Relaxed crystal structures

Ba2PdThO6 (R-3), relaxed in r2SCAN:
{"group": "R-3", "cell": {"a": 6.023, "c": 14.733}, "sites": [["Ba", "6c", 0, 0, 0.2498], ["Pd", "3a", 0, 0, 0], ["Th", "3b", 0, 0, 0.5], ["O", "18f", 0.1703, 0.3139, 0.0786]]}

Ba2NiPdO4 (P21/m), relaxed in r2SCAN:
{"group": "P2_1/m", "cell": {"a": 5.277, "b": 5.878, "c": 9.001, "beta": 88.83}, "sites": [["Ba", "2e", 0.2979, 0.25, 0.5949], ["Ba", "2e", 0.7951, 0.25, 0.9041], ["Pd", "2e", 0.0751, 0.25, 0.2507], ["Ni", "2e", 0.576, 0.25, 0.2457], ["O", "4f", 0.3464, 0.0317, 0.3207], ["O", "4f", 0.8093, 0.0315, 0.1742]]}

Ba2ZnPdO4 (C2/c), relaxed in r2SCAN:
{"group": "C2/c", "cell": {"a": 9.669, "b": 6.07, "c": 11.39, "beta": 128.27}, "sites": [["Ba", "8f", 0.2483, 1.009, 0.3729], ["Pd", "4a", 0, 0, 0], ["Zn", "4e", 0, 0.45, 0.25], ["O", "8f", 0.9831, 0.2542, 0.1042], ["O", "8f", 0.2672, 0.0779, 0.1317]]}

K2Ba3Pd4O8 (Pm), relaxed in r2SCAN:
{"group": "Pm", "cell": {"a": 5.923, "b": 6.098, "c": 8.697, "beta": 92.28}, "sites": [["Ba", "1a", 0.33, 0, 0.595], ["Ba", "1a", 0.862, 0, 0.9011], ["Ba", "1b", 0.6659, 0.5, 0.4177], ["K", "1b", 0.1336, 0.5, 0.1216], ["K", "1b", 0.5993, 0.5, 0.0499], ["Pd", "1a", 0.1005, 0, 0.254], ["Pd", "1a", 0.5992, 0, 0.2495], ["Pd", "1b", 0.3863, 0.5, 0.7451], ["Pd", "1b", 0.8935, 0.5, 0.7505], ["O", "2c", 0.3575, 0.218, 0.31], ["O", "2c", 0.8447, 0.2162, 0.1935], ["O", "2c", 0.6385, 0.2804, 0.7004], ["O", "2c", 0.1441, 0.2821, 0.7993]]}

Na2Ba3Pd4O8 (Pm), relaxed in r2SCAN:
{"group": "Pm", "cell": {"a": 5.613, "b": 5.896, "c": 8.938, "beta": 98.26}, "sites": [["Ba", "1a", 0.33, 0, 0.595], ["Ba", "1a", 0.893, 0, 0.903], ["Ba", "1b", 0.6676, 0.5, 0.4102], ["Na", "1b", 0.069, 0.5, 0.1795], ["Na", "1b", 0.5079, 0.5, 0.0479], ["Pd", "1a", 0.0415, 0, 0.2507], ["Pd", "1a", 0.5395, 0, 0.2358], ["Pd", "1b", 0.4651, 0.5, 0.7489], ["Pd", "1b", 0.9693, 0.5, 0.7524], ["O", "2c", 0.3097, 0.2281, 0.3124], ["O", "2c", 0.7776, 0.2297, 0.171], ["O", "2c", 0.6993, 0.273, 0.6782], ["O", "2c", 0.2343, 0.2775, 0.8257]]}

BaPdO2 (Pnma), relaxed in HSEsol:
{"group": "Pnma", "cell": {"a": 5.681, "b": 5.979, "c": 8.589}, "sites": [["Ba", "4c", 0.3232, 0.25, 0.5987], ["Pd", "4c", 0.1015, 0.25, 0.2526], ["O", "8d", 0.3535, 0.0307, 0.3142]]}

BaPdO2 (Cmcm), relaxed in r2SCAN:
{"group": "Cmcm", "cell": {"a": 3.982, "b": 17.189, "c": 4.056}, "sites": [["Ba", "4c", 0, 0.3344, 0.25], ["Pd", "4c", 0, 0.0655, 0.25], ["O", "4c", 0, 0.1824, 0.25], ["O", "4c", 0, 0.9467, 0.25]]}

BaPdO2 (R-3), relaxed in r2SCAN:
{"group": "R-3", "cell": {"a": 16.226, "c": 6.217}, "sites": [["Ba", "18f", 0.2611, 0.1907, 0.4764], ["Pd", "18f", 0.193, 0.1426, -0.0014], ["O", "18f", 0.2159, 0.0575, 0.2091], ["O", "18f", 0.2176, 0.0612, 0.7866]]}
